Relaxed structures from a DFT study of gaseous BF(NH2); name: amidofluoroboron

They can include metastable forms and fragments. An ion may have rearranged or come apart. Learned potentials proposed many of the starting structures.

The neutral form of BF(NH2) (1 B, 1 F, 2 H and 1 N atoms, doublet), relaxed in ωB97X-D3(BJ):
5
pbc="F F F"
B 0.701 -0.257 -0.566
F 0.176 -0.851 -1.637
N -0.086 0.241 0.467
H -1.095 0.181 0.458
H 0.303 0.687 1.279

The cation of BF(NH2) (1 B, 1 F, 2 H and 1 N atoms, charge +1, singlet), relaxed in ωB97X-D3(BJ):
5
pbc="F F F"
B 0.099 -0.355 -0.672
F 0.259 -0.929 -1.763
N -0.072 0.257 0.491
H -0.983 0.573 0.818
H 0.697 0.454 1.127

The anion of BF(NH2) (1 B, 1 F, 2 H and 1 N atoms, charge -1, singlet), relaxed in ωB97X-D3(BJ):
5
pbc="F F F"
B 0.853 -0.231 -0.535
F 0.109 -0.833 -1.567
N -0.087 0.241 0.453
H -1.093 0.128 0.356
H 0.219 0.694 1.294
